Relaxed surfaces of CuSbSe (Pnma)

Miller indices refer to the conventional cell with roughly a = 12.3 Å, b = 4.1 Å, c = 5.8 Å. A slab's termination, or an adsorbate's site, needn't be the most stable one. Unless it was free, the lattice is the bulk crystal's, which may come from another functional.

A (100) slab (4 Cu, 4 Sb and 4 Se atoms), relaxed in r2SCAN+rVV10:
12
Lattice="4.0979 0 0 0 5.8287 0 0 0 24.8326" pbc="T T F"
Se 1.024 1.938 7.099
Cu 3.073 2.95 7.618
Sb 3.073 4.959 9.146
Sb 1.024 1.077 9.548
Se 3.073 3.916 11.533
Cu 1.024 2.649 11.569
Se 1.024 1.002 13.299
Cu 3.073 5.564 13.263
Sb 3.073 3.991 15.284
Sb 1.024 2.045 15.687
Cu 1.024 0.036 17.215
Se 3.073 4.853 17.733

A (201) slab (24 Cu, 24 Sb and 24 Se atoms), relaxed in r2SCAN+rVV10:
72
Lattice="8.1958 0 0 0 16.9127 0 0 0 26.2888" pbc="T T F"
Sb 7.808 10.783 7.437
Sb 2.483 10.756 7.461
Sb 3.098 3.234 7.903
Cu 3.068 13.178 7.933
Cu 7.209 13.201 7.915
Sb 7.164 3.249 7.976
Se 5.135 14.307 8.024
Se 1.042 14.446 8.14
Cu 5.133 16.589 8.587
Cu 1.033 16.685 8.69
Se 1.04 6.594 8.804
Se 5.125 6.634 8.838
Se 3.105 0.791 8.898
Se 7.159 0.79 8.925
Sb 1.066 4.174 9.675
Sb 5.097 4.207 9.692
Cu 3.069 7.416 9.735
Cu 7.192 7.43 9.683
Se 3.008 9.828 9.842
Se 7.247 9.846 9.802
Sb 1.037 13.147 10.445
Sb 5.134 13.171 10.417
Cu 5.13 10.611 10.611
Cu 1.021 10.564 10.947
Cu 3.088 0.499 11.288
Cu 7.177 0.508 11.315
Sb 3.077 14.852 11.538
Sb 7.191 14.855 11.542
Cu 1.093 3.728 12.193
Cu 5.07 3.737 12.205
Sb 7.19 7.135 12.221
Se 1.044 1.334 12.275
Se 5.122 1.343 12.281
Sb 3.073 7.093 12.277
Se 7.184 4.622 12.953
Se 5.136 10.584 13.034
Se 3.077 4.637 13.208
Se 1.03 10.6 13.289
Sb 1.023 8.087 14.02
Sb 5.141 8.129 13.965
Cu 3.143 11.485 14.037
Cu 7.121 11.494 14.049
Se 3.091 13.878 13.961
Se 7.17 13.888 13.967
Sb 1.022 0.366 14.7
Sb 5.136 0.369 14.704
Cu 1.037 14.714 14.926
Cu 5.126 14.722 14.954
Cu 7.192 4.657 15.295
Cu 3.083 4.611 15.631
Sb 3.079 2.051 15.825
Sb 7.176 2.075 15.796
Se 0.967 5.376 16.44
Se 5.206 5.394 16.4
Cu 5.144 7.806 16.507
Sb 3.117 11.015 16.55
Cu 1.021 7.792 16.559
Sb 7.147 11.048 16.567
Se 1.054 14.432 17.317
Se 5.109 14.431 17.344
Se 3.089 8.588 17.404
Se 7.174 8.627 17.437
Cu 7.18 15.449 17.552
Cu 3.08 15.545 17.655
Se 7.171 0.776 18.102
Se 3.079 0.914 18.218
Cu 1.005 2.02 18.327
Cu 5.145 2.044 18.309
Sb 1.05 11.973 18.266
Sb 5.115 11.988 18.339
Sb 0.405 4.439 18.805
Sb 5.73 4.466 18.781

A (301) slab (16 Cu, 16 Sb and 16 Se atoms), relaxed in r2SCAN+rVV10:
48
Lattice="4.0979 0 0 0 21.352 0 0 0 25.7842" pbc="T T F"
Sb 3.073 0.583 7.041
Se 1.024 4.027 7.036
Sb 1.024 10.875 7.266
Cu 3.073 5.071 7.583
Se 3.073 7.444 7.999
Cu 3.073 15.049 8.201
Sb 3.073 12.516 8.262
Se 1.024 16.228 8.318
Cu 1.024 8.584 8.411
Cu 1.024 18.578 8.35
Sb 1.024 1.913 8.539
Se 3.073 19.701 8.458
Sb 3.073 5.518 10.159
Se 1.024 9.104 10.767
Cu 3.073 20.037 10.841
Se 3.073 12.351 10.914
Sb 1.024 15.703 10.929
Cu 1.024 2.094 11.118
Cu 3.073 10.051 11.487
Sb 3.073 17.59 11.631
Se 1.024 21.069 11.588
Cu 1.024 13.269 11.699
Se 3.073 3.143 11.762
Sb 1.024 6.718 11.758
Sb 3.073 10.117 14.026
Se 1.024 13.692 14.023
Cu 3.073 3.566 14.085
Se 3.073 17.118 14.196
Sb 1.024 20.597 14.154
Cu 1.024 6.784 14.298
Cu 3.073 14.741 14.666
Sb 3.073 1.132 14.855
Se 1.024 4.484 14.871
Cu 1.024 18.15 14.943
Se 3.073 7.731 15.017
Sb 1.024 11.317 15.625
Sb 3.073 14.922 17.245
Se 1.024 18.486 17.326
Cu 3.073 8.251 17.373
Cu 3.073 19.609 17.434
Se 3.073 0.607 17.467
Sb 1.024 4.319 17.523
Cu 1.024 1.786 17.583
Se 1.024 9.391 17.785
Cu 1.024 11.764 18.201
Sb 3.073 5.96 18.518
Se 3.073 12.808 18.749
Sb 1.024 16.252 18.743

A (011) slab (16 Cu, 16 Sb and 16 Se atoms), relaxed in r2SCAN+rVV10:
48
Lattice="7.1251 0 0 0 12.2533 0 0 0 25.6064" pbc="T T F"
Sb 5.021 6.385 7.046
Sb 1.459 11.995 7.046
Se 1.255 8.329 7.498
Se 4.818 10.051 7.498
Cu 4.563 2.17 7.906
Cu 1 3.957 7.906
Sb 5.938 0.069 7.982
Sb 2.375 6.057 7.982
Se 2.264 2.02 8.136
Se 5.827 4.107 8.136
Cu 6.148 8.258 8.373
Cu 2.586 10.122 8.373
Cu 2.085 2.201 10.516
Cu 5.647 3.925 10.516
Sb 2.628 6.356 10.808
Se 6.077 8.294 10.789
Se 2.515 10.086 10.789
Sb 6.191 12.024 10.808
Sb 3.42 0.204 11.402
Sb 6.982 5.923 11.402
Se 7.004 2.18 11.459
Se 3.441 3.946 11.459
Cu 3.89 8.365 11.753
Cu 0.328 10.015 11.753
Cu 6.906 2.238 13.853
Cu 3.344 3.888 13.853
Se 3.793 8.307 14.147
Se 0.23 10.073 14.147
Sb 0.252 6.33 14.204
Sb 3.814 12.05 14.204
Sb 1.043 0.229 14.799
Se 4.719 2.167 14.818
Se 1.157 3.96 14.818
Sb 4.606 5.898 14.799
Cu 1.587 8.328 15.091
Cu 5.149 10.052 15.091
Cu 4.649 2.132 17.233
Cu 1.086 3.995 17.233
Se 1.407 8.147 17.471
Se 4.97 10.233 17.471
Sb 4.859 6.196 17.625
Sb 1.296 12.184 17.625
Cu 6.234 8.296 17.7
Cu 2.671 10.084 17.7
Se 2.416 2.202 18.109
Se 5.979 3.925 18.109
Sb 5.775 0.258 18.561
Sb 2.213 5.869 18.561
